Relaxed crystal structures

Ni15Al4Sn (P4/mmm), relaxed in r2SCAN:
{"group": "P4/mmm", "cell": {"a": 3.57, "c": 17.717}, "sites": [["Ni", "1a", 0, 0, 0], ["Ni", "2e", 0, 0.5, 0.5], ["Ni", "2g", 0, 0, 0.2056], ["Ni", "2g", 0, 0, 0.4019], ["Ni", "4i", 0, 0.5, 0.1085], ["Ni", "4i", 0, 0.5, 0.304], ["Al", "2h", 0.5, 0.5, 0.2062], ["Al", "2h", 0.5, 0.5, 0.4021], ["Sn", "1c", 0.5, 0.5, 0]]}

MnPt15Al4 (P4/mmm), relaxed in r2SCAN:
{"group": "P4/mmm", "cell": {"a": 3.895, "c": 19.466}, "sites": [["Pt", "1a", 0, 0, 0], ["Pt", "2e", 0, 0.5, 0.5], ["Pt", "2g", 0, 0, 0.2011], ["Pt", "2g", 0, 0, 0.4001], ["Pt", "4i", 0, 0.5, 0.1015], ["Pt", "4i", 0, 0.5, 0.3004], ["Al", "2h", 0.5, 0.5, 0.2007], ["Al", "2h", 0.5, 0.5, 0.4007], ["Mn", "1c", 0.5, 0.5, 0]]}

NpPt15Al4 (P4/mmm), relaxed in r2SCAN:
{"group": "P4/mmm", "cell": {"a": 3.954, "c": 19.633}, "sites": [["Pt", "1a", 0, 0, 0], ["Pt", "2e", 0, 0.5, 0.5], ["Pt", "2g", 0, 0, 0.2081], ["Pt", "2g", 0, 0, 0.4026], ["Pt", "4i", 0, 0.5, 0.1106], ["Pt", "4i", 0, 0.5, 0.3055], ["Al", "2h", 0.5, 0.5, 0.2109], ["Al", "2h", 0.5, 0.5, 0.4035], ["Np", "1c", 0.5, 0.5, 0]]}

NpPt15Al4 (P4/mmm), relaxed in PBEsol:
{"group": "P4/mmm", "cell": {"a": 3.919, "c": 19.621}, "sites": [["Pt", "1a", 0, 0, 0], ["Pt", "2e", 0, 0.5, 0.5], ["Pt", "2g", 0, 0, 0.2071], ["Pt", "2g", 0, 0, 0.4024], ["Pt", "4i", 0, 0.5, 0.1087], ["Pt", "4i", 0, 0.5, 0.3051], ["Al", "2h", 0.5, 0.5, 0.2108], ["Al", "2h", 0.5, 0.5, 0.4033], ["Np", "1c", 0.5, 0.5, 0]]}

NpPt15Al4 (P4/m), relaxed in r2SCAN:
{"group": "P4/m", "cell": {"a": 8.846, "c": 3.929}, "sites": [["Np", "1a", 0, 0, 0], ["Al", "4j", 0.3977, 0.2072, 0], ["Pt", "4j", 0.1023, 0.3095, 0], ["Pt", "1c", 0.5, 0.5, 0], ["Pt", "4k", 0.2134, 0.1109, 0.5], ["Pt", "4k", 0.2968, 0.415, 0.5], ["Pt", "2f", 0, 0.5, 0.5]]}

Pt15Al4B (P4mm), relaxed in r2SCAN:
{"group": "P4mm", "cell": {"a": 3.902, "c": 20}, "sites": [["Pt", "1a", 0, 0, 0], ["B", "1a", 0, 0, 0.0971], ["Pt", "2c", 0.5, 0, 0.1354], ["Pt", "1a", 0, 0, 0.2358], ["Al", "1b", 0.5, 0.5, 0.2308], ["Pt", "2c", 0.5, 0, 0.3318], ["Pt", "1a", 0, 0, 0.4285], ["Al", "1b", 0.5, 0.5, 0.4271], ["Pt", "2c", 0.5, 0, 0.5249], ["Pt", "1a", 0, 0, 0.6218], ["Al", "1b", 0.5, 0.5, 0.6215], ["Pt", "2c", 0.5, 0, 0.7189], ["Pt", "1a", 0, 0, 0.8145], ["Al", "1b", 0.5, 0.5, 0.819], ["Pt", "2c", 0.5, 0, 0.9103]]}

MnPt15Al4 (Cmmm), relaxed in r2SCAN:
{"group": "Cmmm", "cell": {"a": 3.92, "b": 40.001, "c": 3.913}, "sites": [["Mn", "2a", 0, 0, 0], ["Pt", "2c", 0.5, 0, 0.5], ["Pt", "4j", 0, 0.049, 0.5], ["Pt", "4i", 0, 0.451, 0], ["Al", "4i", 0, 0.0954, 0], ["Pt", "4j", 0, 0.4027, 0.5], ["Pt", "4j", 0, 0.1458, 0.5], ["Pt", "4i", 0, 0.3542, 0], ["Al", "4i", 0, 0.1853, 0], ["Pt", "4j", 0, 0.2237, 0.5], ["Pt", "4i", 0, 0.2764, 0]]}

NpPt15Al4 (Cmmm), relaxed in r2SCAN:
{"group": "Cmmm", "cell": {"a": 5.582, "b": 28.146, "c": 3.915}, "sites": [["Np", "2a", 0, 0, 0], ["Pt", "2b", 0.5, 0, 0], ["Pt", "4f", 0.25, 0.25, 0.5], ["Pt", "4i", 0, 0.1051, 0], ["Pt", "4i", 0, 0.2988, 0], ["Pt", "8q", 0.2412, 0.4449, 0.5], ["Pt", "8q", 0.2493, 0.1531, 0.5], ["Al", "4i", 0, 0.2024, 0], ["Al", "4i", 0, 0.3947, 0]]}

NpPt15Al4 (P3m1), relaxed in r2SCAN:
{"group": "P3m1", "cell": {"a": 5.585, "c": 11.412}, "sites": [["Np", "1a", 0, 0, 0], ["Pt", "3d", 0.5019, 0.4981, 0.0025], ["Al", "1b", "1/3", "2/3", 0.1954], ["Pt", "3d", 0.8306, 0.1694, 0.2112], ["Al", "1c", "2/3", "1/3", 0.4099], ["Pt", "3d", 0.1669, 0.8331, 0.403], ["Al", "1a", 0, 0, 0.602], ["Pt", "3d", 0.4988, 0.5012, 0.5965], ["Al", "1b", "1/3", "2/3", 0.8098], ["Pt", "3d", 0.831, 0.169, 0.7919]]}
